Relaxed surfaces of ZrP2S6 (P42/m)

Miller indices refer to the conventional cell with roughly a = 6.7 Å, c = 9.4 Å. A slab's termination, or an adsorbate's site, needn't be the most stable one. Unless it was free, the lattice is the bulk crystal's, which may come from another functional.

A (100) slab (8 P, 24 S and 4 Zr atoms), relaxed in r2SCAN+rVV10:
36
Lattice="6.6683 0 0 0 9.4894 0 0 0 26.2387" pbc="T T F"
P 6.476 0 7.431
S 5.398 1.703 7.679
S 5.398 7.787 7.679
S 2.168 3.03 8.312
S 2.168 6.459 8.312
S 5.726 4.745 8.526
S 1.335 0 8.811
P 2.397 4.745 9.339
Zr 0.106 2.369 9.758
Zr 0.106 7.121 9.758
P 4.485 4.745 10.132
S 5.516 0 10.796
S 1.185 4.745 10.974
S 4.699 3.045 11.18
S 4.699 6.444 11.18
S 1.478 1.704 11.885
S 1.478 7.785 11.885
P 0.434 0 12.081
P 6.234 0 14.157
S 5.19 1.704 14.354
S 5.19 7.785 14.354
S 1.969 3.045 15.059
S 1.969 6.444 15.059
S 5.483 4.745 15.265
S 1.152 0 15.443
P 2.183 4.745 16.106
Zr 6.562 2.369 16.481
Zr 6.562 7.121 16.481
P 4.271 4.745 16.9
S 5.334 0 17.427
S 0.943 4.745 17.713
S 4.5 3.03 17.927
S 4.5 6.459 17.927
S 1.271 1.703 18.56
S 1.271 7.787 18.56
P 0.192 0 18.807

A (211) slab (16 P, 48 S and 8 Zr atoms), relaxed in r2SCAN+rVV10:
72
Lattice="11.598 0 0 -3.9302 12.788 0 0 0 26.5342" pbc="T T F"
S -0.711 7.737 7.478
S 8.23 9.691 7.67
S 4.52 12.421 7.989
S 5.008 8.429 8.21
P -2.265 11.428 8.297
S 2.06 5.961 8.473
P 0.154 6.368 8.56
S 7.763 6.47 8.854
Zr 6.197 10.782 8.912
S -3.777 12.617 9.149
P 6.268 7.621 9.532
Zr -2.113 8.296 9.748
S 1.59 12.111 9.728
P 3.507 12.259 9.779
S -0.884 5.527 9.987
S -1.319 10.598 9.985
S 4.38 4.746 10.215
S 7.08 2.959 10.318
S 0.768 8.325 10.824
S 7.113 9.066 10.771
S 4.594 10.906 10.86
S 1.286 3.298 11.003
P 7.942 1.288 11.056
P 5.184 6.394 11.071
Zr 1.986 5.786 11.202
S 9.928 1.509 11.418
S 3.706 7.598 11.736
S 4.069 1.573 11.964
S -2.2 7.814 12.306
S 6.553 5.888 12.445
P 2.578 2.806 12.476
P -0.207 7.851 12.546
Zr 5.865 3.381 12.56
S 7.072 0.875 12.875
S 0.62 0.087 13.211
S -0.585 11.215 13.216
S 3.31 4.511 13.323
S 0.585 6.17 13.319
S 8.456 3.722 13.659
Zr 9.663 1.217 13.974
P 0.207 9.534 13.989
P 1.353 1.791 14.058
S 5.045 11.498 14.089
S 2.2 9.572 14.228
S -0.139 3.024 14.57
S 7.892 9.788 14.799
S 5.6 3.089 15.117
Zr -1.986 11.6 15.333
S 2.645 1.3 15.532
P 7.586 3.309 15.478
P 6.414 10.991 15.464
S 7.004 6.48 15.675
S -0.768 9.061 15.71
S 4.485 8.32 15.764
S 8.448 1.638 16.216
S 7.218 12.64 16.319
S 1.319 6.788 16.549
S 0.884 11.858 16.547
P 8.091 5.127 16.755
S -1.59 5.274 16.806
Zr 2.113 9.09 16.786
P 5.33 9.765 17.002
S 3.777 4.769 17.385
Zr 5.401 6.604 17.623
S 3.835 10.916 17.681
P -0.154 11.018 17.974
S -2.06 11.425 18.062
P 2.265 5.958 18.237
S 6.59 8.957 18.325
S 7.078 4.965 18.545
S 3.368 7.695 18.864
S 0.711 9.648 19.056

A (120) slab (16 P, 48 S and 8 Zr atoms), relaxed in r2SCAN+rVV10:
72
Lattice="9.4894 0 0 0 14.9107 0 0 0 28.3803" pbc="T T F"
S 3.069 10.719 7.492
S 6.42 10.719 7.492
P 4.745 9.692 8.235
S 0 11.185 8.193
P 0 13.145 8.244
S 1.716 14.033 8.42
S 7.774 14.033 8.42
S 4.745 13.324 9.039
Zr 2.519 11.714 9.693
Zr 6.971 11.714 9.693
S 4.745 10.317 10.302
S 3.031 1.817 10.415
S 6.458 1.817 10.415
P 0 4.364 10.714
S 1.711 9.574 10.91
S 7.779 9.574 10.91
P 4.745 13.809 11.021
P 4.745 1.134 11.223
S 0 2.369 11.226
S 0 12.417 11.224
S 1.708 5.2 11.424
S 7.781 5.2 11.424
P 0 10.417 11.567
S 3.033 13.165 11.841
S 6.457 13.165 11.841
S 4.745 4.517 12.042
Zr 2.369 3.015 12.637
Zr 7.12 3.015 12.637
S 4.745 1.492 13.226
S 3.042 7.749 13.517
S 6.447 7.749 13.517
P 0 10.239 13.808
S 1.704 0.839 13.931
S 7.786 0.839 13.931
P 4.745 4.858 14.046
S 0 3.681 14.128
P 4.745 7.07 14.334
S 0 8.248 14.253
S 1.704 11.089 14.449
S 7.786 11.089 14.449
P 0 1.69 14.572
S 3.042 4.18 14.864
S 6.447 4.18 14.864
S 4.745 10.436 15.154
Zr 2.369 8.914 15.743
Zr 7.12 8.914 15.743
S 4.745 7.412 16.338
S 3.033 13.674 16.54
S 6.457 13.674 16.54
P 0 1.511 16.814
S 1.708 6.729 16.956
S 7.781 6.729 16.956
S 0 9.559 17.155
P 4.745 10.795 17.158
S 0 14.422 17.156
P 4.745 13.03 17.36
S 1.711 2.355 17.47
S 7.779 2.355 17.47
P 0 7.564 17.667
S 3.031 10.112 17.965
S 6.458 10.112 17.965
S 4.745 1.612 18.078
Zr 2.519 0.214 18.687
Zr 6.971 0.214 18.687
S 4.745 13.515 19.342
S 1.716 12.807 19.96
S 7.774 12.807 19.96
P 4.745 2.237 20.146
P 0 13.694 20.136
S 0 0.743 20.187
S 3.069 1.21 20.888
S 6.42 1.21 20.888

A (100) slab (12 P, 36 S and 6 Zr atoms), relaxed in r2SCAN+rVV10 with the first 18 atoms held:
54
Lattice="6.6683 0 0 0 9.4894 0 0 0 32.907" pbc="T T F"
P 6.268 0 14.168
S 5.218 1.717 14.396
S 5.218 7.773 14.396
S 2.058 3.028 15.004
S 2.058 6.461 15.004
S 5.622 4.745 15.219
S 1.234 0 15.407
P 2.285 4.745 16.053
Zr 0 2.372 16.454
Zr 0 7.117 16.454
P 4.383 4.745 16.854
S 5.434 0 17.5
S 1.046 4.745 17.688
S 4.611 3.028 17.903
S 4.611 6.461 17.903
S 1.45 1.717 18.511
S 1.45 7.773 18.511
P 0.401 0 18.739
P 6.465 0 7.424
S 5.387 1.703 7.674
S 5.387 7.786 7.674
S 2.157 3.031 8.313
S 2.157 6.458 8.313
S 5.711 4.745 8.53
S 1.323 0 8.804
P 2.385 4.745 9.341
Zr 0.092 2.367 9.755
Zr 0.092 7.122 9.755
P 4.472 4.745 10.138
S 5.501 0 10.795
S 1.172 4.745 10.975
S 4.69 3.045 11.185
S 4.69 6.444 11.185
S 1.469 1.702 11.876
S 1.469 7.787 11.876
P 0.421 0 12.075
P 6.247 0 20.832
S 5.2 1.702 21.031
S 5.2 7.787 21.031
S 1.978 3.045 21.722
S 1.978 6.444 21.722
S 5.496 4.745 21.932
S 1.167 0 22.112
P 2.196 4.745 22.769
Zr 6.576 2.367 23.152
Zr 6.576 7.122 23.152
P 4.283 4.745 23.566
S 5.345 0 24.103
S 0.958 4.745 24.377
S 4.511 3.031 24.594
S 4.511 6.458 24.594
S 1.282 1.703 25.233
S 1.282 7.786 25.233
P 0.203 0 25.483
